Relaxed structures: I41/amd HfSiO4(101) on R-3m Ba3P2O8(01-15)

2 cells of HfSiO4(101) on 1 of Ba3P2O8(01-15), with [1-1-1] along [2-1-10]; the film is strained by +3.3% and −1.2% in the plane and −0.2% along its normal. The learned potential PET-MAD placed the film on the substrate, for up to three pairs of terminations. DFT then relaxed up to 6 Å on each side of the interface, with the rest of the substrate held and the rest of the film rigid, and the same atoms of each slab alone.

The interface (18 Ba, 20 Hf, 128 O, 12 P and 20 Si atoms), relaxed in r2SCAN+rVV10:
198
Lattice="5.575 0 0 -2.7875 10.644 0 0 0 53.76" pbc="T T F"
O 0.42 1.7 6.766
O 1.255 5.199 6.859
O -1.325 5.094 6.997
O 2.864 9.874 7.386
Ba 2.609 3.121 7.692
P -0.002 5.345 7.717
P 0.131 0.714 7.877
Ba 2.802 7.083 7.937
Ba 0.064 9.55 7.91
O -0.024 6.863 8.184
O 4.357 1.027 8.608
O 1.304 0.859 8.916
O 0.115 4.442 8.969
O 2.803 5.55 10.004
O -1.509 8.718 10.027
O 1.534 8.732 10.003
O 2.787 3.064 10.481
Ba -0.016 2.567 10.776
P 2.796 8.924 10.887
Ba 0.005 6.67 10.974
P 2.788 4.487 11.109
Ba 2.78 0.219 11.194
O 2.779 10.374 11.439
O 1.528 4.659 11.997
O 4.047 4.659 11.997
O 2.788 7.915 12.043
O 0 9.111 13.121
O 1.528 1.723 13.166
O 4.047 1.723 13.166
O 0 6.659 13.729
P 2.787 1.925 14.043
Ba 2.787 6.189 14.037
Ba 2.788 10.338 14.162
Ba 0 3.843 14.288
P 0 8.106 14.281
O 2.787 3.372 14.595
O 2.788 0.921 15.203
O -1.26 8.309 15.158
O 1.26 8.309 15.158
O 0 2.117 16.281
O -1.26 5.373 16.327
O 1.26 5.373 16.327
O 2.787 10.309 16.89
P 0 5.575 17.204
Ba 0 9.839 17.197
Ba 2.788 3.344 17.323
P 0 1.112 17.441
Ba 2.787 7.493 17.448
O 0 7.022 17.755
O 1.26 1.315 18.318
O 4.315 1.315 18.318
O 0 4.571 18.364
O 2.787 5.767 19.442
O -1.528 9.023 19.487
O 1.528 9.023 19.487
O 2.766 3.295 20.06
Ba 0.003 6.935 20.421
P 2.789 9.188 20.383
Ba -0.007 2.885 20.478
Ba 2.792 0.464 20.576
P 2.786 4.752 20.596
O 2.793 10.596 21.038
O 4.055 4.93 21.468
O 1.547 4.981 21.49
O 2.773 8.088 21.455
O -0.123 9.214 22.389
O 3.885 1.815 22.766
O 1.403 2.381 22.823
O 0.043 6.779 23.171
Ba 2.838 6.474 23.377
P 2.712 2.301 23.605
P 0.105 8.283 23.566
Ba 0.016 0.021 23.966
O 3.092 3.658 24.33
O 1.408 8.533 24.291
O -1.144 8.445 24.523
Ba 0.178 4.405 24.584
O 2.431 1.422 24.857
O 4.7 1.502 26.424
Hf 3.059 2.774 26.479
O 0.35 6.677 26.473
O 1.93 4.611 26.551
Hf -1.039 8.267 26.581
O -2.178 9.998 26.589
O -0.951 4.14 26.859
O 0.517 9.472 26.995
O 2.969 7.045 27.203
Si 0.258 0.747 27.314
Si 1.639 6.058 27.257
O 1.581 1.742 27.42
Si -0.994 4.063 28.476
O 3.325 3.019 28.59
Si 0.409 9.381 28.584
O -0.882 8.364 28.691
O 1.521 6.016 28.912
O 0.07 0.683 28.951
O 0.325 3.531 29.269
O -1.233 5.455 29.28
O 1.721 8.818 29.349
O 2.937 0.125 29.37
Hf 1.814 1.963 29.61
Hf 3.196 7.268 29.614
Hf 0.518 5.247 30.689
Hf 1.923 10.573 30.723
O 3.575 1.754 31.036
O 2.062 3.721 31.012
O -0.618 7.059 31.04
O -2.127 9.039 31.044
O 0.83 1.223 31.297
O 2.222 6.53 31.291
Si 3.375 3.166 31.797
O -0.889 4.123 31.796
Si -0.806 8.488 31.797
O 0.505 9.445 31.796
O 4.982 0.163 32.922
Si 0.72 1.117 32.922
O 0.801 5.485 32.922
Si 2.114 6.439 32.922
O 3.255 3.07 33.419
O -0.926 8.392 33.419
O 2.043 0.574 33.702
O 0.507 2.508 33.727
O 3.437 5.896 33.702
O 1.901 7.83 33.727
Hf -0.601 4.37 34.004
Hf 0.792 9.692 34.004
Hf 2.278 2.322 35.12
Hf -1.903 7.644 35.12
O 3.811 0.796 35.422
O 1.169 4.185 35.394
O -0.37 6.118 35.422
O 2.563 9.507 35.394
O 3.998 3.619 35.704
O -0.183 8.941 35.704
Si 5.136 0.253 36.2
O 0.872 1.21 36.2
Si 0.954 5.575 36.2
O 2.265 6.532 36.2
O 2.561 2.572 37.325
Si 3.875 3.526 37.326
O -1.62 7.894 37.325
Si -0.307 8.848 37.326
O 5.016 0.157 37.822
O 0.834 5.479 37.822
O -0.378 2.983 38.105
O 3.661 4.917 38.131
O 1.016 8.305 38.105
O -0.52 10.239 38.131
Hf 1.159 1.457 38.407
Hf 2.553 6.779 38.407
Hf -0.143 4.731 39.523
Hf 1.251 10.053 39.523
O 2.93 1.272 39.797
O 1.39 3.204 39.826
O -1.252 6.594 39.797
O 2.784 8.526 39.826
O 0.183 0.706 40.108
O 1.577 6.028 40.108
Si 2.715 2.662 40.604
O 4.026 3.619 40.604
Si -1.466 7.984 40.604
O -0.156 8.941 40.604
Si 0.06 0.613 41.73
O 0.141 4.981 41.729
Si 1.454 5.935 41.73
O 1.534 10.303 41.729
O 2.595 2.566 42.226
O -1.587 7.888 42.226
O 1.377 0.064 42.492
O -0.14 2.03 42.488
O 2.771 5.386 42.492
O 1.254 7.352 42.488
Hf 4.294 3.852 42.824
Hf 0.112 9.174 42.824
Hf 1.65 1.849 43.921
Hf 3.044 7.171 43.921
O 3.112 0.283 44.188
O 0.471 3.64 44.184
O -1.069 5.605 44.188
O 1.865 8.963 44.184
O 3.312 3.124 44.614
O -0.869 8.446 44.614
O 0.135 0.71 44.86
O 1.528 6.032 44.86
Si 0.211 5.019 44.984
Si 1.604 10.341 44.984
O 1.87 2.032 46.226
O 3.264 7.354 46.226
Si 3.201 3.049 46.301
Si -0.98 8.371 46.301
O 0.134 4.947 46.569
O 1.528 10.269 46.569
Hf 0.317 0.856 46.87
Hf 1.711 6.178 46.87
O 4.471 2.316 46.989
O 2.798 4.459 46.989
O 0.29 7.638 46.989
O -1.384 9.781 46.989

The strained slab of I41/amd HfSiO4(101) alone (20 Hf, 80 O and 20 Si atoms), relaxed in r2SCAN+rVV10:
120
Lattice="5.575 0 0 -2.7875 10.644 0 0 0 33.6" pbc="T T F"
O 4.536 1.458 6.569
O 2.027 4.642 6.566
O 0.355 6.78 6.569
O -2.154 9.964 6.566
Hf 3.114 2.92 6.69
Hf -1.067 8.242 6.69
O -0.888 4.146 6.996
O 0.505 9.468 6.996
Si 0.233 0.729 7.264
O 1.562 1.747 7.333
Si 1.626 6.051 7.264
O 2.956 7.069 7.333
Si -0.962 4.079 8.582
Si 0.432 9.401 8.582
O 3.294 3.064 8.699
O -0.887 8.386 8.699
O 0.118 0.649 8.945
O 1.512 5.971 8.945
O 2.956 0.135 9.38
O 0.317 3.492 9.377
O -1.225 5.457 9.38
O 1.711 8.814 9.377
Hf 1.785 1.929 9.645
Hf 3.178 7.251 9.645
Hf 0.531 5.246 10.746
Hf 1.925 10.568 10.746
O 3.573 1.747 11.072
O 2.057 3.714 11.07
O -0.609 7.069 11.072
O -2.125 9.036 11.07
O 0.829 1.21 11.33
O 2.223 6.532 11.33
Si 3.376 3.164 11.835
O -0.888 4.121 11.834
Si -0.805 8.486 11.835
O 0.505 9.443 11.834
O 4.983 0.161 12.96
Si 0.721 1.115 12.961
O 0.802 5.483 12.96
Si 2.115 6.437 12.961
O 3.256 3.069 13.457
O -0.926 8.391 13.457
O 2.044 0.573 13.74
O 3.437 5.894 13.74
O 0.508 2.506 13.766
O 1.901 7.828 13.766
Hf -0.601 4.368 14.042
Hf 0.793 9.69 14.042
Hf 2.279 2.321 15.158
Hf -1.903 7.643 15.158
O 1.17 4.183 15.432
O 2.563 9.505 15.432
O 3.812 0.794 15.461
O -0.37 6.116 15.461
O 3.999 3.618 15.742
O -0.183 8.94 15.742
Si 5.136 0.251 16.238
O 0.872 1.208 16.238
Si 0.955 5.573 16.238
O 2.266 6.53 16.238
O 2.562 2.57 17.363
Si 3.875 3.524 17.364
O -1.619 7.892 17.363
Si -0.306 8.846 17.364
O 5.016 0.155 17.86
O 0.835 5.478 17.86
O -0.377 2.981 18.143
O 1.017 8.303 18.143
O 3.662 4.915 18.169
O -0.519 10.237 18.169
Hf 1.16 1.455 18.445
Hf 2.554 6.777 18.445
Hf -0.142 4.729 19.561
Hf 1.251 10.052 19.561
O 2.93 1.27 19.835
O -1.251 6.592 19.835
O 1.391 3.203 19.864
O 2.785 8.524 19.864
O 0.184 0.704 20.146
O 1.578 6.026 20.146
Si 2.716 2.66 20.642
O 4.026 3.617 20.642
Si -1.466 7.982 20.642
O -0.155 8.939 20.642
Si 0.061 0.611 21.768
O 0.141 4.979 21.767
Si 1.454 5.933 21.768
O 1.535 10.301 21.767
O 2.595 2.564 22.264
O -1.586 7.886 22.264
O 1.378 0.062 22.53
O -0.14 2.028 22.526
O 2.772 5.384 22.53
O 1.254 7.35 22.526
Hf 4.294 3.85 22.862
Hf 0.113 9.172 22.862
Hf 1.651 1.847 23.959
Hf 3.044 7.169 23.959
O 3.113 0.281 24.226
O 0.472 3.639 24.222
O -1.068 5.603 24.226
O 1.866 8.961 24.222
O 3.312 3.122 24.652
O -0.869 8.444 24.652
O 0.135 0.708 24.898
O 1.529 6.03 24.898
Si 0.211 5.017 25.023
Si 1.605 10.339 25.023
O 1.871 2.03 26.264
Si 3.202 3.048 26.339
O 3.265 7.352 26.264
Si -0.98 8.37 26.339
O 0.135 4.945 26.608
O 1.528 10.267 26.608
Hf 0.317 0.854 26.908
Hf 1.711 6.176 26.908
O 4.471 2.314 27.027
O 2.798 4.457 27.027
O 0.29 7.636 27.027
O -1.383 9.779 27.027
